Relaxed crystal structures

Zr6CO2 (P-31m), relaxed in r2SCAN:
{"group": "P-31m", "cell": {"a": 5.683, "c": 5.229}, "sites": [["Zr", "6k", 0.33, 0, 0.2498], ["C", "1a", 0, 0, 0], ["O", "2d", "1/3", "2/3", 0.5]]}

Zr2PO2 (P-3m1), relaxed in r2SCAN:
{"group": "P-3m1", "cell": {"a": 3.628, "c": 6.248}, "sites": [["Zr", "2d", "1/3", "2/3", 0.2702], ["O", "2d", "1/3", "2/3", 0.6228], ["P", "1a", 0, 0, 0]]}

Zr4C2O3 (R-3m), relaxed in r2SCAN:
{"group": "R-3m", "cell": {"a": 3.354, "c": 34.159}, "sites": [["Zr", "6c", 0, 0, 0.2932], ["Zr", "6c", 0, 0, 0.1182], ["C", "6c", 0, 0, 0.4101], ["O", "6c", 0, 0, 0.1903], ["O", "3a", 0, 0, 0]]}

Zr4C3O2 (R-3m), relaxed in r2SCAN:
{"group": "R-3m", "cell": {"a": 3.369, "c": 34.471}, "sites": [["Zr", "6c", 0, 0, 0.2939], ["Zr", "6c", 0, 0, 0.1194], ["C", "6c", 0, 0, 0.4121], ["O", "6c", 0, 0, 0.1899], ["C", "3a", 0, 0, 0]]}

Zr4O2N3 (P63/mmc), relaxed in r2SCAN:
{"group": "P6_3/mmc", "cell": {"a": 3.241, "c": 24.555}, "sites": [["N", "2c", "1/3", "2/3", 0.25], ["Zr", "4f", "1/3", "2/3", 0.6914], ["N", "4e", 0, 0, 0.1362], ["Zr", "4f", "1/3", "2/3", 0.0829], ["O", "4f", "1/3", "2/3", 0.9558]]}

Zr8O3N6 (R-3m), relaxed in r2SCAN:
{"group": "R-3m", "cell": {"a": 3.217, "c": 69.839}, "sites": [["Zr", "6c", 0, 0, 0.3544], ["Zr", "6c", 0, 0, 0.2743], ["Zr", "6c", 0, 0, 0.0976], ["Zr", "6c", 0, 0, 0.1969], ["N", "6c", 0, 0, 0.0405], ["N", "6c", 0, 0, 0.4105], ["N", "6c", 0, 0, 0.4517], ["O", "6c", 0, 0, 0.1503], ["O", "3a", 0, 0, 0]]}

Zr8O3N6 (R-3m), relaxed in r2SCAN:
{"group": "R-3m", "cell": {"a": 3.229, "c": 69.142}, "sites": [["Zr", "6c", 0, 0, 0.3121], ["Zr", "6c", 0, 0, 0.3929], ["Zr", "6c", 0, 0, 0.0979], ["Zr", "6c", 0, 0, 0.1966], ["N", "6c", 0, 0, 0.0405], ["N", "6c", 0, 0, 0.2552], ["N", "6c", 0, 0, 0.4514], ["O", "6c", 0, 0, 0.1505], ["O", "3a", 0, 0, 0]]}

Zr24O7N20 (P-31m), relaxed in r2SCAN:
{"group": "P-31m", "cell": {"a": 5.646, "c": 22.408}, "sites": [["O", "1a", 0, 0, 0], ["N", "2c", "1/3", "2/3", 0], ["Zr", "6k", 0.3483, 0, 0.0603], ["N", "6k", 0.6689, 0, 0.1175], ["Zr", "2e", 0, 0, 0.175], ["Zr", "4h", "1/3", "2/3", 0.1779], ["N", "6k", 0.3313, 0, 0.2352], ["Zr", "6k", 0.6683, 0, 0.2938], ["N", "2e", 0, 0, 0.3561], ["N", "4h", "1/3", "2/3", 0.3557], ["Zr", "6k", 0.3324, 0, 0.4134], ["O", "6k", 0.6661, 0, 0.4548]]}

Zr32O9N27 (R-3m), relaxed in r2SCAN:
{"group": "R-3m", "cell": {"a": 6.48, "c": 68.474}, "sites": [["O", "3a", 0, 0, 0], ["N", "9e", 0.5, 0, 0], ["Zr", "6c", 0, 0, 0.3525], ["Zr", "18h", 0.8266, 0.1734, 0.0197], ["N", "6c", 0, 0, 0.2937], ["N", "18h", 0.1651, 0.8349, 0.039], ["Zr", "6c", 0, 0, 0.0584], ["Zr", "18h", 0.5004, 0.4996, 0.0581], ["N", "6c", 0, 0, 0.4101], ["N", "18h", 0.8333, 0.1667, 0.0768], ["Zr", "6c", 0, 0, 0.236], ["Zr", "18h", 0.1668, 0.8332, 0.0974], ["N", "6c", 0, 0, 0.4518], ["N", "18h", 0.8334, 0.1666, 0.1184], ["Zr", "6c", 0, 0, 0.1368], ["Zr", "18h", 0.5, 0.5, 0.1369], ["O", "6c", 0, 0, 0.1826], ["O", "18h", 0.1666, 0.8334, 0.1508]]}

Zr32O9N27 (P3m1), relaxed in r2SCAN:
{"group": "P3m1", "cell": {"a": 3.227, "c": 93.033}, "sites": [["Zr", "1a", 0, 0, 0], ["Zr", "1a", 0, 0, 0.058], ["Zr", "1a", 0, 0, 0.1159], ["Zr", "1a", 0, 0, 0.1738], ["Zr", "1a", 0, 0, 0.2316], ["Zr", "1a", 0, 0, 0.2894], ["Zr", "1a", 0, 0, 0.3473], ["Zr", "1a", 0, 0, 0.4067], ["Zr", "1a", 0, 0, 0.4642], ["Zr", "1a", 0, 0, 0.522], ["Zr", "1a", 0, 0, 0.5798], ["Zr", "1a", 0, 0, 0.6377], ["Zr", "1a", 0, 0, 0.6956], ["Zr", "1a", 0, 0, 0.7535], ["Zr", "1a", 0, 0, 0.8115], ["N", "1b", "1/3", "2/3", 0.0135], ["Zr", "1c", "2/3", "1/3", 0.0291], ["N", "1b", "1/3", "2/3", 0.0444], ["N", "1c", "2/3", "1/3", 0.0716], ["Zr", "1b", "1/3", "2/3", 0.0869], ["N", "1c", "2/3", "1/3", 0.1022], ["N", "1b", "1/3", "2/3", 0.1296], ["Zr", "1c", "2/3", "1/3", 0.1448], ["N", "1b", "1/3", "2/3", 0.1601], ["N", "1c", "2/3", "1/3", 0.1875], ["Zr", "1b", "1/3", "2/3", 0.2027], ["N", "1c", "2/3", "1/3", 0.218], ["N", "1b", "1/3", "2/3", 0.2454], ["Zr", "1c", "2/3", "1/3", 0.2607], ["N", "1b", "1/3", "2/3", 0.2759], ["N", "1c", "2/3", "1/3", 0.3033], ["Zr", "1b", "1/3", "2/3", 0.3186], ["N", "1c", "2/3", "1/3", 0.3338], ["N", "1b", "1/3", "2/3", 0.3615], ["Zr", "1c", "2/3", "1/3", 0.3761], ["O", "1b", "1/3", "2/3", 0.3919], ["N", "1c", "2/3", "1/3", 0.4197], ["Zr", "1b", "1/3", "2/3", 0.4348], ["N", "1c", "2/3", "1/3", 0.45], ["N", "1b", "1/3", "2/3", 0.4777], ["Zr", "1c", "2/3", "1/3", 0.4929], ["N", "1b", "1/3", "2/3", 0.5082], ["N", "1c", "2/3", "1/3", 0.5356], ["Zr", "1b", "1/3", "2/3", 0.5508], ["N", "1c", "2/3", "1/3", 0.5661], ["N", "1b", "1/3", "2/3", 0.5935], ["Zr", "1c", "2/3", "1/3", 0.6087], ["N", "1b", "1/3", "2/3", 0.624], ["N", "1c", "2/3", "1/3", 0.6514], ["Zr", "1b", "1/3", "2/3", 0.6666], ["N", "1c", "2/3", "1/3", 0.6819], ["N", "1b", "1/3", "2/3", 0.7092], ["Zr", "1c", "2/3", "1/3", 0.7245], ["N", "1b", "1/3", "2/3", 0.7398], ["N", "1c", "2/3", "1/3", 0.7671], ["Zr", "1b", "1/3", "2/3", 0.7824], ["N", "1c", "2/3", "1/3", 0.7979], ["O", "1b", "1/3", "2/3", 0.8218], ["O", "1a", 0, 0, 0.8464], ["Zr", "1b", "1/3", "2/3", 0.8567], ["O", "1c", "2/3", "1/3", 0.8671], ["O", "1b", "1/3", "2/3", 0.8921], ["Zr", "1c", "2/3", "1/3", 0.9024], ["O", "1a", 0, 0, 0.9128], ["O", "1c", "2/3", "1/3", 0.9378], ["Zr", "1a", 0, 0, 0.9481], ["O", "1b", "1/3", "2/3", 0.9586], ["O", "1c", "2/3", "1/3", 0.9895]]}

Zr32O9N27 (P31m), relaxed in r2SCAN:
{"group": "P31m", "cell": {"a": 11.188, "c": 7.87}, "sites": [["Zr", "2b", "1/3", "2/3", 0], ["Zr", "6d", 0.1689, 0.3261, 0.0185], ["N", "3c", 0.1766, 0, 0.1888], ["N", "3c", 0.6701, 0, 0.1872], ["O", "6d", 0.5033, 0.1765, 0.1913], ["Zr", "3c", 0.8422, 0, 0.3447], ["Zr", "3c", 0.3377, 0, 0.3582], ["Zr", "6d", 0.5066, 0.8443, 0.3534], ["N", "1a", 0, 0, 0.5222], ["N", "3c", 0.4995, 0, 0.5157], ["N", "2b", "1/3", "2/3", 0.5155], ["N", "6d", 0.1647, 0.3335, 0.5173], ["Zr", "3c", 0.1579, 0, 0.6941], ["Zr", "3c", 0.6581, 0, 0.6884], ["Zr", "6d", 0.5045, 0.1612, 0.6838], ["N", "3c", 0.8287, 0, 0.8494], ["O", "3c", 0.3304, 0, 0.846], ["N", "6d", 0.4991, 0.8244, 0.8514]]}
